Relaxed surfaces of Ni2SiO4 (Fd-3m)

Miller indices refer to the conventional cell with roughly a = 8.0 Å. A slab's termination, or an adsorbate's site, needn't be the most stable one. Unless it was free, the lattice is the bulk crystal's, which may come from another functional.

A (100) slab (8 Ni, 16 O and 4 Si atoms), relaxed in r2SCAN:
28
Lattice="5.687 0 0 0 5.687 0 0 0 22.0139" pbc="T T F"
O 4.199 1.235 6.963
O 4.199 4.452 6.963
Ni 3.552 2.844 7.122
Si 4.198 0 7.96
O 2.789 0 8.923
O 5.604 0 8.915
Ni 1.342 1.464 9.033
O 2.89 2.844 9.035
Ni 1.342 4.224 9.033
O 5.61 2.844 9.114
Si 4.252 2.844 10.008
Ni 2.791 0 11.006
Ni 5.632 0 11.011
O 4.215 1.479 10.953
O 4.215 4.208 10.953
O 1.374 1.477 11.055
O 1.374 4.21 11.055
Si 1.41 2.844 11.999
O 2.764 2.844 12.9
Ni 4.184 1.463 12.977
O 0.046 2.844 12.965
Ni 4.184 4.224 12.977
O 2.756 0 13.106
O 5.629 0 13.088
Si 1.347 0 14.054
Ni 0.689 2.844 14.881
O 1.337 1.236 15.05
O 1.337 4.451 15.05

A (100) slab with CO added as an adsorbate (1 C, 8 Ni, 17 O and 4 Si atoms), relaxed in r2SCAN with the first 17 atoms held:
30
Lattice="5.687 0 0 0 5.687 0 0 0 22.0139" pbc="T T F"
O 4.199 1.235 5.713
O 4.199 4.452 5.713
Ni 3.552 2.844 5.872
Si 4.198 0 6.71
O 2.789 0 7.673
O 5.604 0 7.665
Ni 1.342 1.464 7.783
O 2.89 2.844 7.785
Ni 1.342 4.224 7.783
O 5.61 2.844 7.864
Si 4.252 2.844 8.758
O 4.215 1.479 9.703
O 4.215 4.208 9.703
Ni 2.791 0 9.756
Ni 5.632 0 9.761
O 1.374 1.477 9.805
O 1.374 4.21 9.805
Si 1.417 2.843 10.754
O 2.776 2.843 11.636
Ni 4.185 1.459 11.717
O 0.038 2.84 11.707
Ni 4.19 4.224 11.722
O 2.771 0.002 11.847
O 5.632 5.686 11.853
Si 1.363 5.682 12.801
O 1.388 1.315 13.711
Ni 0.425 2.828 13.688
O 1.386 4.398 13.732
C 4.518 3.144 14.562
O 3.694 3.243 15.331

A (100) slab with CO added as an adsorbate (1 C, 8 Ni, 17 O and 4 Si atoms, net moment 2 μB), relaxed in r2SCAN with the first 17 atoms held:
30
Lattice="5.687 0 0 0 5.687 0 0 0 22.0139" pbc="T T F"
O 4.199 1.235 5.713
O 4.199 4.452 5.713
Ni 3.552 2.844 5.872
Si 4.198 0 6.71
O 2.789 0 7.673
O 5.604 0 7.665
Ni 1.342 1.464 7.783
O 2.89 2.844 7.785
Ni 1.342 4.224 7.783
O 5.61 2.844 7.864
Si 4.252 2.844 8.758
O 4.215 1.479 9.703
O 4.215 4.208 9.703
Ni 2.791 0 9.756
Ni 5.632 0 9.761
O 1.374 1.477 9.805
O 1.374 4.21 9.805
Si 1.312 2.842 10.758
Ni 4.202 1.472 11.739
O 5.637 2.839 11.655
Ni 4.285 4.229 11.742
O 2.599 2.819 11.824
O 2.86 5.612 11.751
O 0.049 0.121 11.854
Si 1.495 5.681 12.75
O 1.162 4.409 13.623
Ni 1.86 2.802 13.717
O 2.024 1.053 13.825
C 1.734 2.867 15.441
O 1.686 2.916 16.572

A (100) slab (8 Ni, 16 O and 4 Si atoms), relaxed in HSE06+D4 with the first 17 atoms held:
28
Lattice="5.687 0 0 0 5.687 0 0 0 22.0139" pbc="T T F"
O 4.199 1.235 5.713
O 4.199 4.452 5.713
Ni 3.552 2.844 5.872
Si 4.198 0 6.71
O 2.789 0 7.673
O 5.604 0 7.665
Ni 1.342 1.464 7.783
O 2.89 2.844 7.785
Ni 1.342 4.224 7.783
O 5.61 2.844 7.864
Si 4.252 2.844 8.758
O 4.215 1.479 9.703
O 4.215 4.208 9.703
Ni 2.791 0 9.756
Ni 5.632 0 9.761
O 1.374 1.477 9.805
O 1.374 4.21 9.805
Si 1.408 2.844 10.743
O 2.765 2.844 11.636
Ni 4.188 1.462 11.722
O 0.056 2.844 11.732
Ni 4.188 4.226 11.722
O 2.766 0 11.84
O 5.638 0 11.844
Si 1.367 0 12.797
Ni 0.717 2.844 13.673
O 1.376 1.233 13.791
O 1.376 4.454 13.791

A (100) slab with CO added as an adsorbate (1 C, 8 Ni, 17 O and 4 Si atoms), relaxed in HSE06+D4 with the first 17 atoms held:
30
Lattice="5.687 0 0 0 5.687 0 0 0 22.0139" pbc="T T F"
O 4.199 1.235 5.713
O 4.199 4.452 5.713
Ni 3.552 2.844 5.872
Si 4.198 0 6.71
O 2.789 0 7.673
O 5.604 0 7.665
Ni 1.342 1.464 7.783
O 2.89 2.844 7.785
Ni 1.342 4.224 7.783
O 5.61 2.844 7.864
Si 4.252 2.844 8.758
O 4.215 1.479 9.703
O 4.215 4.208 9.703
Ni 2.791 0 9.756
Ni 5.632 0 9.761
O 1.374 1.477 9.805
O 1.374 4.21 9.805
Si 1.411 2.843 10.75
O 2.771 2.845 11.633
Ni 4.184 1.458 11.726
O 0.05 2.84 11.727
Ni 4.194 4.226 11.725
O 2.776 5.684 11.845
O 5.645 0.002 11.868
Si 1.381 5.685 12.815
O 1.437 1.309 13.725
Ni 0.494 2.831 13.712
O 1.398 4.43 13.774
C 4.543 3.298 14.647
O 3.761 3.493 15.423

A (110) slab (16 Ni, 32 O and 8 Si atoms), relaxed in r2SCAN+U:
56
Lattice="5.6973 0 0 0 8.0573 0 0 0 25.5189" pbc="T T F"
O 5.107 5.313 6.946
Ni 3.43 4.589 6.951
O 1.954 5.774 7.501
O 3.392 3.105 8.018
Si 0.441 5.111 8.138
O 3.983 7.641 8.386
O 0.908 3.626 8.47
O 1.358 7.952 8.537
Ni 4.033 1.503 8.614
Ni 1.298 1.802 8.65
Si 2.58 6.881 8.601
O 0.016 5.777 9.609
Ni 2.607 3.689 9.769
Ni 5.524 7.74 9.816
O 2.733 5.799 9.867
O 5.489 1.721 9.972
O 2.675 1.631 10.084
O 4.164 3.692 11.21
Si 5.512 2.733 11.288
O 1.178 3.671 11.293
Ni 1.272 5.734 11.285
Ni 4.136 5.735 11.274
O 4.045 7.782 11.328
Si 2.68 0.655 11.404
O 1.32 7.784 11.363
O 5.527 1.781 12.648
O 2.688 1.643 12.726
Ni 2.682 3.726 12.701
O 5.537 5.672 12.738
O 2.678 5.809 12.816
Ni 5.53 7.755 12.763
O 1.197 3.754 14.136
O 4.168 3.756 14.101
Si 5.528 4.684 14.06
Ni 1.288 1.706 14.19
Ni 4.12 1.705 14.18
Si 2.663 6.762 14.176
O 4.027 7.7 14.171
O 1.315 7.721 14.253
O 5.524 5.66 15.381
O 2.641 5.75 15.492
O 5.582 1.771 15.597
Ni 2.675 3.711 15.648
Ni 5.456 7.718 15.696
O 2.865 1.748 15.856
Ni 1.185 5.533 16.85
Ni 4.146 5.83 16.813
Si 5.429 2.853 16.862
O 4.207 3.923 16.926
O 3.761 7.654 16.997
O 1.134 3.614 17.078
Si 3.292 1.082 17.327
O 0.552 7.139 17.442
O 4.806 1.746 17.963
Ni 0.585 0.563 18.513
O 2.262 1.286 18.52

A (111) slab (24 Ni, 48 O and 12 Si atoms), relaxed in r2SCAN+U with the first 34 atoms held:
84
Lattice="5.6973 0 0 0 9.8681 0 0 0 27.9356" pbc="T T F"
Ni 1.424 0.822 11.642
Ni 4.273 0.822 11.642
Ni 0 3.289 11.642
Ni 1.424 5.756 11.642
Ni 4.273 5.756 11.642
Ni 2.849 8.223 11.642
O 1.496 2.509 12.834
O 4.201 2.509 12.834
O 2.849 4.851 12.834
O 1.352 7.443 12.834
O 4.345 7.443 12.834
O 0 9.785 12.834
O 2.849 0 12.893
O 0 4.934 12.893
Si 2.849 3.289 13.386
Si 0 8.223 13.386
Ni 0 1.645 13.968
Ni 2.849 6.579 13.968
Si 2.849 0 14.549
Si 0 4.934 14.549
O 2.849 3.289 15.042
O 0 8.223 15.042
O 1.496 0.781 15.101
O 4.201 0.781 15.101
O 0 3.373 15.101
O 1.352 5.715 15.101
O 4.345 5.715 15.101
O 2.849 8.307 15.101
Ni 0 0 16.294
Ni 1.424 2.467 16.294
Ni 4.273 2.467 16.294
Ni 2.849 4.934 16.294
Ni 1.424 7.401 16.294
Ni 4.273 7.401 16.294
Ni 2.988 1.734 7.419
Ni 1.507 4.1 7.423
Ni 4.653 7.547 7.427
O 0.015 3.169 8.05
O 4.449 0.834 8.073
O 1.436 0.93 8.072
O 1.377 5.821 8.091
O 4.052 5.837 8.056
O 2.922 8.064 8.073
O 2.92 3.341 8.35
O 0.227 8.332 8.395
Si 0.068 1.626 8.666
Si 2.709 6.566 8.71
Ni 5.505 4.997 9.176
Ni 2.861 9.717 9.185
Si 2.843 3.286 10.006
Si 0.036 8.247 9.976
O 0.02 1.639 10.328
O 2.863 1.703 10.447
O 1.468 4.078 10.44
O 2.789 6.566 10.36
O 4.209 4.084 10.474
O 5.672 6.65 10.462
O 1.403 9.025 10.512
O 4.339 9.007 10.469
O 2.841 1.577 17.443
O 1.386 4.131 17.439
O 0.007 6.512 17.401
O 4.342 4.147 17.475
O 1.469 9.073 17.508
O 4.223 9.065 17.499
O 5.666 1.625 17.59
O 2.837 6.582 17.631
Si 2.85 0.019 17.92
Si 0.025 4.926 17.958
Ni 0.009 8.032 18.663
Ni 2.718 3.252 18.82
Si 5.687 1.773 19.249
Si 2.853 6.545 19.29
O 0.149 5.088 19.537
O 2.868 0.104 19.573
O 1.311 2.384 19.849
O 5.64 0.167 19.919
O 4.338 2.47 19.855
O 2.941 5.052 19.905
O 1.562 7.421 19.891
O 4.193 7.366 19.875
Ni 4.568 4.245 20.493
Ni 4.167 9.074 20.533
Ni 1.489 9.173 20.501

A (111) slab (24 Ni, 48 O and 12 Si atoms), relaxed in r2SCAN+U:
84
Lattice="5.6973 0 0 0 9.8681 0 0 0 27.9356" pbc="T T F"
Ni 5.542 6.601 7.332
Ni 1.796 3.897 7.449
Ni 0.821 9.368 7.565
O 1.442 5.775 7.928
O 4.776 0.741 7.992
O 4.009 5.857 7.998
O 2.551 8.208 7.963
O 1.575 1.078 8.133
O 0.145 3.273 8.089
O 3.158 3.268 8.411
O 5.517 8.084 8.403
Si 2.726 6.714 8.59
Si 0.141 1.738 8.688
Ni 3.139 0.126 8.991
Ni 5.554 4.848 9.256
Si 2.921 3.27 9.99
Si 5.624 8.178 10.041
O 2.765 6.614 10.241
O 0.035 1.7 10.349
O 1.523 4.07 10.433
O 2.907 1.687 10.475
O 5.638 6.579 10.469
O 1.274 8.993 10.453
O 4.268 9.014 10.45
O 4.248 4.093 10.562
Ni 1.437 0.813 11.599
Ni 4.284 0.819 11.643
Ni 1.418 5.743 11.616
Ni 2.785 8.238 11.591
Ni 0.043 3.29 11.666
Ni 4.242 5.76 11.673
O 1.516 2.492 12.838
O 4.217 2.508 12.842
O 2.836 4.849 12.839
O 1.331 7.436 12.819
O 4.324 7.464 12.81
O 5.696 9.788 12.831
O 0.004 4.942 12.898
O 2.839 9.863 12.897
Si 2.862 3.282 13.389
Si 5.682 8.227 13.39
Ni 5.695 1.629 13.974
Ni 2.845 6.594 13.964
Si 0.012 4.941 14.547
Si 2.834 9.864 14.547
O 2.854 3.282 15.04
O 5.687 8.228 15.04
O 1.476 0.758 15.127
O 4.18 0.786 15.117
O 5.685 3.374 15.099
O 1.368 5.714 15.094
O 4.364 5.731 15.099
O 2.848 8.304 15.106
Ni 1.393 2.462 16.264
Ni 4.269 2.478 16.321
Ni 2.892 4.934 16.27
Ni 1.436 7.403 16.291
Ni 4.284 7.41 16.338
Ni 5.634 9.856 16.346
O 1.4 4.129 17.375
O 2.792 1.644 17.466
O 4.371 4.152 17.502
O 0.058 6.535 17.461
O 1.418 9.074 17.482
O 4.122 9.098 17.485
O 2.882 6.522 17.587
O 5.618 1.61 17.701
Si 2.773 0.044 17.896
Si 0.072 4.952 17.946
Ni 2.707 3.372 18.681
Ni 0.28 8.098 18.94
Si 2.988 6.483 19.246
Si 5.581 1.506 19.352
O 2.648 0.14 19.529
O 0.307 4.957 19.525
O 2.992 4.951 19.848
O 4.42 7.145 19.804
O 1.926 7.489 19.938
O 5.386 0.016 19.98
O 1.164 2.36 19.952
O 4.292 2.453 20.006
Ni 3.647 8.715 20.376
Ni 4.646 4.319 20.486
Ni 2.71 1.624 20.608
